Relaxed structures: I4/m Nb5Se4(100) on Fm-3m Cu(110)

1 cell of Nb5Se4(100) on 4 of Cu(110), with [001] along [001]; the film is strained by +3.6% and +1.9% in the plane and −2.9% along its normal. The learned potential PET-MAD placed the film on the substrate, for up to three pairs of terminations. DFT then relaxed up to 6 Å on each side of the interface, with the rest of the substrate held and the rest of the film rigid, and the same atoms of each slab alone.

The interface (40 Cu, 15 Nb and 12 Se atoms), relaxed in r2SCAN+rVV10:
67
Lattice="0 3.5694 0 -10.0957 0 0 0 0 40.96" pbc="T T F"
Cu -8.83 1.783 6.55
Cu -6.306 1.783 6.55
Cu -3.782 1.783 6.55
Cu -1.258 1.783 6.55
Cu -10.092 3.568 7.686
Cu -7.568 3.568 7.686
Cu -5.044 3.568 7.686
Cu -2.52 3.568 7.686
Cu -8.829 1.785 8.983
Cu -6.305 1.785 8.983
Cu -3.781 1.785 8.983
Cu -1.257 1.785 8.983
Cu -10.094 0 10.218
Cu -7.57 0 10.218
Cu -5.046 0 10.218
Cu -2.523 0 10.218
Cu -8.834 1.785 11.456
Cu -6.31 1.785 11.456
Cu -3.786 1.785 11.456
Cu -1.262 1.785 11.456
Cu -10.088 3.568 12.7
Cu -7.569 3.568 12.745
Cu -5.063 3.568 12.732
Cu -2.534 3.568 12.698
Cu -1.266 1.783 13.927
Cu -8.822 1.782 13.993
Cu -6.327 1.782 14.025
Cu -3.806 1.783 13.963
Cu -10.09 3.566 15.162
Cu -5.089 3.566 15.243
Cu -2.536 3.567 15.164
Cu -7.578 3.563 15.311
Cu -1.276 1.78 16.428
Cu -3.879 1.783 16.479
Cu -8.788 1.776 16.587
Cu -6.363 1.779 16.645
Cu -2.707 0.001 17.546
Cu -10.005 3.562 17.55
Cu -5.124 3.566 17.729
Cu -7.596 3.56 17.951
Se -1.268 3.503 19.34
Nb -9.324 1.732 19.775
Nb -2.225 1.722 20.936
Se -7.708 3.515 20.954
Nb -0.255 3.509 21.821
Se -3.439 3.506 22.392
Nb -8.561 1.723 23.004
Nb -1.698 1.722 23.597
Se -6.108 1.721 23.895
Se -9.941 3.506 24.525
Nb -4.312 3.507 24.794
Nb -7.439 3.505 25.427
Se -2.732 1.726 26.081
Nb -5.51 1.72 26.647
Se -8.285 1.712 27.219
Nb -3.578 3.506 27.871
Nb -6.761 3.501 28.552
Se -1.011 3.506 28.614
Se -4.94 1.718 29.388
Nb -9.266 1.721 29.573
Nb -2.4 1.724 30.142
Se -7.85 3.504 31.021
Nb -0.486 3.509 31.293
Se -3.084 3.504 32.057
Nb -8.964 1.721 32.757
Nb -1.362 1.719 33.241
Se -9.905 3.504 34.58

The strained slab of I4/m Nb5Se4(100) alone (15 Nb and 12 Se atoms), relaxed in r2SCAN+rVV10:
27
Lattice="0 3.5694 0 -10.0957 0 0 0 0 30.24" pbc="T T F"
Se -1.129 3.488 7.164
Nb -9.698 1.703 8.515
Nb -2.063 1.703 8.973
Se -7.955 3.488 9.67
Nb -0.499 3.488 10.444
Se -3.264 3.488 10.708
Nb -8.684 1.703 11.61
Nb -1.857 1.704 12.162
Se -6.156 1.704 12.382
Se -10.06 3.488 13.138
Nb -4.284 3.49 13.208
Nb -7.5 3.488 13.903
Se -2.794 1.709 14.557
Nb -5.572 1.703 15.123
Se -8.347 1.695 15.695
Nb -3.64 3.489 16.347
Nb -6.823 3.484 17.028
Se -1.073 3.489 17.09
Se -5.002 1.701 17.864
Nb -9.328 1.704 18.049
Nb -2.462 1.707 18.618
Se -7.911 3.487 19.497
Nb -0.548 3.492 19.769
Se -3.146 3.488 20.533
Nb -9.026 1.705 21.233
Nb -1.424 1.702 21.717
Se -9.967 3.487 23.056
